Relaxed crystal structures

BaPdSnS4 (I4/mcm), relaxed in r2SCAN:
{"group": "I4/mcm", "cell": {"a": 7.771, "c": 12.956}, "sites": [["Ba", "4a", 0, 0, 0.25], ["Sn", "4b", 0, 0.5, 0.25], ["Pd", "4d", 0, 0.5, 0], ["S", "16l", 0.1603, 0.6603, 0.1252]]}

BaPdSnS4 (I4/mcm), relaxed in r2SCAN:
{"group": "I4/mcm", "cell": {"a": 7.576, "c": 13.323}, "sites": [["Ba", "4c", 0, 0, 0], ["Sn", "4b", 0, 0.5, 0.25], ["Pd", "4d", 0, 0.5, 0], ["S", "16l", 0.1598, 0.6598, 0.1231]]}

BaAu2SnS4 (I222), relaxed in r2SCAN:
{"group": "I222", "cell": {"a": 6.556, "b": 7.956, "c": 8.222}, "sites": [["Sn", "2a", 0, 0, 0], ["Ba", "2c", 0, 0, 0.5], ["Au", "4j", 0, 0.5, 0.68], ["S", "8k", 0.2124, 0.1711, 0.1769]]}

BaNiSnSe2S2 (P4/nbm), relaxed in r2SCAN:
{"group": "P4/nbm", "origin": 1, "cell": {"a": 7.744, "c": 13.44}, "sites": [["Ba", "4g", 0, 0, 0.2638], ["Ni", "4h", 0, 0.5, 0.2562], ["Sn", "2c", 0, 0.5, 0], ["Sn", "2d", 0, 0.5, 0.5], ["Se", "8m", 0.1584, 0.6584, 0.1371], ["S", "8m", 0.1503, 0.6503, 0.3693]]}

SrPdSnSe2S2 (P4/nbm), relaxed in r2SCAN:
{"group": "P4/nbm", "origin": 1, "cell": {"a": 7.436, "c": 13.516}, "sites": [["Sr", "4g", 0, 0, 0.2654], ["Pd", "4h", 0, 0.5, 0.2556], ["Sn", "2c", 0, 0.5, 0], ["Sn", "2d", 0, 0.5, 0.5], ["Se", "8m", 0.1729, 0.6729, 0.1314], ["S", "8m", 0.1654, 0.6654, 0.3762]]}

SrAu2SnS4 (C2221), relaxed in r2SCAN:
{"group": "C222_1", "cell": {"a": 6.744, "b": 10.629, "c": 11.009}, "sites": [["Sr", "4b", 0, 0.2251, 0.25], ["Au", "8c", 0.0059, 0.0907, 0.6015], ["Sn", "4a", 0.4945, 0, 0], ["S", "8c", 0.2117, 0.3178, 0.016], ["S", "8c", 0.2155, 0.4939, 0.3194]]}

BaCu2SnSeS3 (Ama2), relaxed in r2SCAN:
{"group": "Ama2", "cell": {"a": 10.679, "b": 10.95, "c": 6.585}, "sites": [["Ba", "4a", 0, 0, 0], ["Sn", "4b", 0.25, 0.1486, 0.3979], ["Cu", "8c", 0.122, 0.2908, 0.9147], ["S", "8c", 0.0698, 0.2503, 0.2494], ["Se", "4b", 0.25, 0.1155, 0.7771], ["S", "4b", 0.25, 0.9387, 0.268]]}

BaCu2SnSeS3 (Ama2), relaxed in r2SCAN:
{"group": "Ama2", "cell": {"a": 10.677, "b": 11.254, "c": 6.503}, "sites": [["Ba", "4a", 0, 0, 0], ["Sn", "4b", 0.25, 0.1519, 0.4304], ["Cu", "8c", 0.1219, 0.2784, 0.9363], ["S", "8c", 0.0709, 0.2499, 0.2744], ["S", "4b", 0.25, 0.1266, 0.8001], ["Se", "4b", 0.25, 0.9398, 0.2877]]}

BaCu2SnS4 (C2221), relaxed in r2SCAN:
{"group": "C222_1", "cell": {"a": 6.371, "b": 11.111, "c": 10.974}, "sites": [["Ba", "4b", 0, 0.2266, 0.25], ["Cu", "8c", 0.0187, 0.0912, 0.5802], ["Sn", "4a", 0.479, 0, 0], ["S", "8c", 0.2087, 0.3257, -0.0029], ["S", "8c", 0.2497, 0.4806, 0.3235]]}
